Relaxed surfaces of S5Li6Sn4 (C2/m)

Miller indices refer to the conventional cell with roughly a = 38.5 Å, b = 4.5 Å, c = 8.2 Å, beta = 96.5°. A slab's termination, or an adsorbate's site, needn't be the most stable one. Unless it was free, the lattice is the bulk crystal's, which may come from another functional.

A (510) slab (36 Li, 30 S and 24 Sn atoms), relaxed in r2SCAN+rVV10:
90
Lattice="8.2401 0 0 -2.1383 22.0512 0 0 0 24.5023" pbc="T T F"
Sn 5.866 0.873 7.111
Sn -0.474 10.184 7.236
Li 2.048 4.541 7.441
Li 6.056 17.255 7.577
Li 6.103 4.839 7.755
Li 1.973 17.449 7.827
S 0.028 5.613 7.882
S 3.969 5.724 7.934
S -0.17 18.366 7.899
S 4.069 18.448 7.932
Sn 3.112 0.378 7.995
Li -0.05 14.092 8.129
Li 4.058 14.106 8.121
Sn 5.015 9.785 8.179
S 2.08 2.428 8.716
S 6.1 15.157 8.718
S 6.069 2.659 8.824
Sn 0.31 7.832 8.835
S 2.009 15.198 8.781
Sn 4.502 20.659 8.84
Sn -0.828 20.442 8.941
Sn 3.202 7.764 8.978
S -0.078 11.863 9.026
S 4.091 11.829 9.051
Li -0.024 3.616 9.373
Li 4.003 3.786 9.44
Li -0.152 16.497 9.451
Li 4.099 16.543 9.471
Li 1.974 12.858 9.748
Li 6.13 12.916 9.736
Li 2.056 2.331 11.207
Li 6.091 15.246 11.191
Li 2 15.348 11.247
Li 6.11 2.5 11.272
Li -0.108 11.728 11.448
Sn -0.711 7.596 11.473
Sn 4.622 7.668 11.488
Li 4.062 11.818 11.524
Sn 0.582 20.405 11.468
Sn 3.489 20.483 11.497
S 0.029 3.451 11.808
S -0.115 16.291 11.834
S 4.014 3.57 11.86
S 4.093 16.359 11.857
S 1.982 12.999 12.251
S 6.102 12.999 12.251
S 2.088 0.376 12.642
S -0.13 9.639 12.645
S 6.073 0.495 12.695
S 4.078 9.707 12.668
Sn 0.474 5.514 13.005
Sn 3.381 5.592 13.034
Li -0.099 14.18 12.979
Sn -0.658 18.33 13.014
Sn 4.674 18.402 13.029
Li 4.072 14.27 13.054
Li -0.008 1.447 13.23
Li 4.045 1.615 13.296
Li 1.964 10.649 13.255
Li 6.113 10.752 13.312
Li 1.99 13.14 14.754
Li 6.074 13.081 14.767
Li -0.136 9.454 15.031
Li 2.099 0.161 15.062
Li 6.126 0.331 15.129
Li 4.116 9.501 15.051
S 4.041 14.135 15.476
S -0.128 14.169 15.452
Sn 0.762 18.233 15.524
Sn 4.792 5.555 15.561
S 0.033 1.287 15.678
Sn 7.701 5.338 15.663
S 1.954 10.799 15.721
Sn 3.654 18.166 15.667
S 4.021 1.518 15.786
S 6.104 10.84 15.785
Sn -1.051 16.213 16.323
Li -0.094 11.892 16.381
Li 4.013 11.906 16.374
Sn 2.99 3.568 16.508
S -0.105 7.549 16.571
S 4.134 7.631 16.603
S -0.005 20.274 16.568
S 3.935 20.385 16.62
Li 1.99 8.548 16.675
Li 6.1 21.159 16.747
Li 6.148 8.742 16.926
Li 1.916 21.456 17.061
Sn 4.437 15.814 17.266
Sn 0.235 3.073 17.391

A (201) slab (48 Li, 40 S and 32 Sn atoms), relaxed in r2SCAN+rVV10 with the first 46 atoms held:
120
Lattice="8.9358 0 0 2.2339 21.6612 0 0 0 28.9586" pbc="T T F"
Sn 4.468 11.824 11.795
Sn 8.936 11.824 11.795
S 2.234 17.16 11.964
S 6.702 17.16 11.964
Li 4.468 3.676 12.289
Li 8.936 3.676 12.289
Li 4.468 16.239 12.502
Li 8.936 16.239 12.502
S 2.234 2.74 12.79
S 6.702 2.74 12.79
Li 2.234 7.151 12.752
Li 6.702 7.151 12.752
Sn 2.234 0.416 13.439
Sn 6.702 0.416 13.439
S 4.468 5.922 13.437
S 8.936 5.922 13.437
Sn 2.234 11.428 13.436
Sn 6.702 11.428 13.436
Li 2.234 4.693 14.123
Li 6.702 4.693 14.123
S 2.234 9.104 14.085
S 6.702 9.104 14.085
Li 2.234 17.266 14.373
Li 6.702 17.266 14.373
Li 4.468 8.168 14.586
Li 8.936 8.168 14.586
S 4.468 16.345 14.911
S 8.936 16.345 14.911
Sn 4.468 0.02 15.08
Sn 8.936 0.02 15.08
S 2.234 19.329 15.627
S 6.702 19.329 15.627
Sn 2.234 12.869 15.927
Sn 6.702 12.869 15.927
Li 4.468 5.639 15.97
Li 8.936 5.639 15.97
Li 4.468 18.462 16.087
Li 8.936 18.462 16.087
Li 2.234 9.06 16.436
Li 6.702 9.06 16.436
S 2.234 4.675 16.504
S 6.702 4.675 16.504
Sn 4.468 14.486 16.46
Sn 8.936 14.486 16.46
S 4.468 7.896 17.054
S 8.936 7.896 17.054
Li 2.178 13.183 7.264
Li 6.6 13.042 7.432
S 4.376 12.253 7.571
S 8.877 12.389 7.63
Sn 2.679 17.7 7.57
Sn 2.187 8.526 8.288
S 2.24 15.372 8.302
S 6.578 15.42 8.293
Sn 5.501 17.559 8.482
Li 4.382 14.325 8.804
Li 8.921 14.565 8.791
Li 8.968 1.648 9.036
Li 4.49 1.626 9.085
S 2.261 0.677 9.221
S 6.743 0.707 9.187
Li 6.703 5.014 9.2
Sn 4.084 10.496 9.223
Sn 9.241 10.562 9.198
Li 2.234 5.037 9.287
Sn 6.676 9.39 9.437
S 4.492 3.961 9.8
S 8.926 3.963 9.796
S 6.704 7.171 10.333
Sn 2.418 18.909 10.284
Li 2.251 2.717 10.45
Li 6.729 2.733 10.449
S 2.221 7.156 10.352
Sn 6.834 19.118 10.504
Li 2.225 15.079 10.73
Li 6.697 15.042 10.753
Li 4.434 6.189 10.919
Li 8.968 6.186 10.923
Sn 9.177 20.653 10.882
Sn 4.519 20.659 10.986
S 4.468 14.171 11.211
S 8.919 14.178 11.2
Sn 4.45 1.276 17.612
S 2.228 11.133 17.607
S 6.716 11.109 17.592
Sn 8.726 1.285 17.713
Li 2.226 6.733 17.698
Li 6.721 6.707 17.725
Li 4.45 10.159 18.045
Sn 2.142 2.815 18.089
Li 2.211 18.977 18.056
Li 6.684 19.048 18.051
Li 8.946 10.128 18.171
Sn 6.548 3.037 18.299
S 4.454 18.102 18.528
S 8.909 18.097 18.53
Sn 4.819 15.748 19.077
Sn 8.58 15.737 19.073
S 2.19 21.125 19.3
S 6.678 21.181 19.294
Li 8.973 7.551 19.53
Li 4.542 7.743 19.497
Li 4.452 20.355 19.516
Li 8.891 20.323 19.568
Li 6.296 11.495 19.828
Sn 2.231 14.9 19.901
Sn 3.495 4.451 20.045
Li 2.256 11.151 19.965
S 2.38 6.58 20.115
S 6.696 6.73 20.115
S 9.132 9.793 20.604
S 4.481 9.982 20.553
Sn 6.327 4.422 20.945
Li 6.82 8.949 21.058
Li 2.377 8.786 21.155
Sn 6.703 15.456 21.301
S 2.173 13.077 21.428
Li 8.862 12.021 21.481
S 6.659 13 21.553
Li 4.42 12.13 21.706

A (110) slab (36 Li, 30 S and 24 Sn atoms), relaxed in r2SCAN+rVV10:
90
Lattice="8.2401 0 0 -2.1383 19.1438 0 0 0 27.2846" pbc="T T F"
Sn 1.793 4.401 6.998
S 2.078 2.001 7.406
Li 0.048 0.881 7.61
S 6.345 2.213 7.615
Li 4.206 1.212 7.818
Sn 0.18 12.658 7.838
Sn 7.293 4.357 8.052
Li 1.894 9.07 8.17
S -0.104 10.25 8.258
S 3.822 10.4 8.291
Li 5.98 9.488 8.393
Sn 2.926 12.536 8.855
Li -0.025 17.405 9.376
Li 4.073 17.394 9.387
S 6.136 18.607 9.515
Li 2.036 0.993 9.621
S 2.037 18.683 9.56
Li 6.283 0.95 9.707
Sn 2.534 5.298 9.687
Sn 5.435 5.501 9.862
S 1.974 7.634 10.1
S 5.991 7.844 10.19
Li -0.074 8.903 10.319
Li 3.915 9.032 10.359
Sn -0.542 13.438 10.567
Sn 4.786 13.534 10.735
S -0.064 15.767 11.13
S 4.089 15.817 11.176
Li 1.999 16.964 11.392
Li 6.137 16.997 11.379
Li 0 0.553 11.754
Li 4.143 0.674 11.762
S 2.027 1.757 11.884
S 6.236 1.842 11.912
Sn 6.862 4.184 12.014
Sn 1.529 4.11 12.058
Li 2.047 8.355 12.481
Li 6.075 8.647 12.526
S 0.019 9.661 12.637
S 3.972 9.811 12.634
Sn 0.447 12.033 12.837
Sn 3.339 12.137 12.799
Li -0.104 16.636 13.42
Li 4.075 16.695 13.442
S 1.982 18.101 13.642
S 6.102 18.101 13.642
Li 2.027 0.364 13.842
Li 6.206 0.422 13.865
Sn 5.655 5.026 14.448
Sn 2.762 4.921 14.485
S 6.083 7.397 14.648
S 2.129 7.247 14.651
Li 0.027 8.412 14.759
Li 4.055 8.703 14.804
Sn 4.573 12.949 15.226
Sn -0.76 12.874 15.271
S -0.134 15.217 15.372
S 4.075 15.302 15.4
Li 1.959 16.384 15.522
Li 6.102 16.505 15.53
Li 4.103 0.094 15.892
Li 8.205 0.061 15.906
S 2.013 1.241 16.108
S 6.166 1.291 16.154
Sn 1.316 3.524 16.549
Sn 6.644 3.62 16.718
Li 2.187 8.027 16.925
Li 6.175 8.155 16.966
S 0.111 9.214 17.094
S 4.127 9.425 17.185
Sn 0.667 11.557 17.423
Sn 3.568 11.761 17.598
Li -0.181 16.109 17.577
Li 4.066 16.066 17.664
S 1.927 17.519 17.725
S 6.068 17.596 17.77
Li -0.109 18.808 17.898
Li 3.989 18.797 17.909
Sn 3.176 4.522 18.43
Li 0.122 7.57 18.891
S 2.28 6.658 18.993
S 6.206 6.808 19.027
Li 4.208 7.988 19.114
Sn -1.192 12.701 19.233
Sn 5.922 4.4 19.447
Li 1.896 15.846 19.466
S -0.244 14.845 19.67
Li 6.053 16.177 19.674
S 4.024 15.057 19.879
Sn 4.309 12.658 20.287

A (310) slab (36 Li, 30 S and 24 Sn atoms), relaxed in r2SCAN+rVV10 with the first 34 atoms held:
90
Lattice="8.2401 0 0 -2.1383 20.1596 0 0 0 26.9309" pbc="T T F"
Sn -0.655 19.519 11.34
Li -0.106 12.84 11.354
Li 4.066 12.878 11.367
Sn 4.708 19.587 11.363
S 1.982 14.218 11.84
S 6.102 14.218 11.84
Sn -0.745 8.85 12.316
Sn 4.618 8.917 12.34
Li -0.103 15.559 12.312
Li 4.07 15.597 12.326
Li 2.075 3.549 12.816
Li 6.104 3.77 12.894
S -0.113 11.058 13.094
S 4.075 11.134 13.121
S 0.029 4.771 13.247
S 4.015 4.911 13.296
Li 1.969 12.149 13.479
Li 6.118 12.233 13.509
Sn 0.596 19.847 13.824
Sn 3.465 19.942 13.857
Sn 0.498 7.009 14.036
Sn 3.368 7.105 14.07
Li 6.086 14.718 14.385
Li 1.995 14.803 14.414
S 2.087 1.881 14.597
S 6.073 2.021 14.646
S -0.111 15.817 14.772
S 4.076 15.894 14.799
Li -0.002 3.022 14.999
Li 4.026 3.242 15.077
Li -0.106 11.354 15.568
Li 4.066 11.393 15.581
Sn -0.655 18.034 15.553
Sn 4.708 18.101 15.577
Sn -0.424 10.374 7.534
Li -0.018 14.256 7.532
Li 4.137 14.289 7.492
S 6.167 15.511 7.915
S 2.063 15.463 7.992
Li -0.018 16.717 8.321
Li 4.116 16.749 8.323
Sn 5.065 10.191 8.545
Li 2.089 5.082 8.795
S -0.066 12.35 8.984
S 4.135 12.355 8.979
Li 6.136 5.406 9.056
S 0.063 6.177 9.098
S 4.003 6.316 9.13
Sn 6.059 1.315 9.203
Li 1.999 13.486 9.42
Li 6.161 13.591 9.401
Sn 0.312 8.525 9.673
Sn 3.222 8.497 9.83
Sn 3.266 1.103 10.027
Li 6.138 16.137 10.272
Li 2.041 16.186 10.32
S 2.138 3.199 10.37
S 6.107 3.445 10.478
S -0.047 17.293 10.656
S 4.116 17.355 10.657
Li 0.008 4.47 10.842
Li 4.038 4.664 10.886
S 6.095 12.742 15.983
S 1.966 12.751 15.994
Li -0.139 14.076 16.404
Li 4.062 14.164 16.449
Sn 4.781 7.448 16.574
Sn -0.528 7.253 16.686
Li 2.104 2.105 17.017
Li 6.131 2.3 17.06
S -0.083 9.586 17.247
Li 1.997 10.553 17.215
S 4.119 9.669 17.286
Li 6.151 10.687 17.282
S 0.045 3.319 17.427
S 4.018 3.56 17.52
Sn 2.981 5.699 17.888
Sn 0.773 18.407 18.056
Li 1.935 13.819 18.233
Sn 3.688 18.363 18.24
Li 6.011 13.506 18.28
S 2.145 0.432 18.764
S 6.081 0.562 18.786
Li 0.008 1.329 18.825
Sn 0.216 5.364 18.824
S -0.219 14.472 18.836
S 4.026 14.476 18.842
Li 4.063 1.667 19.101
Sn -1.076 16.657 19.289
Sn 4.413 16.42 20.323
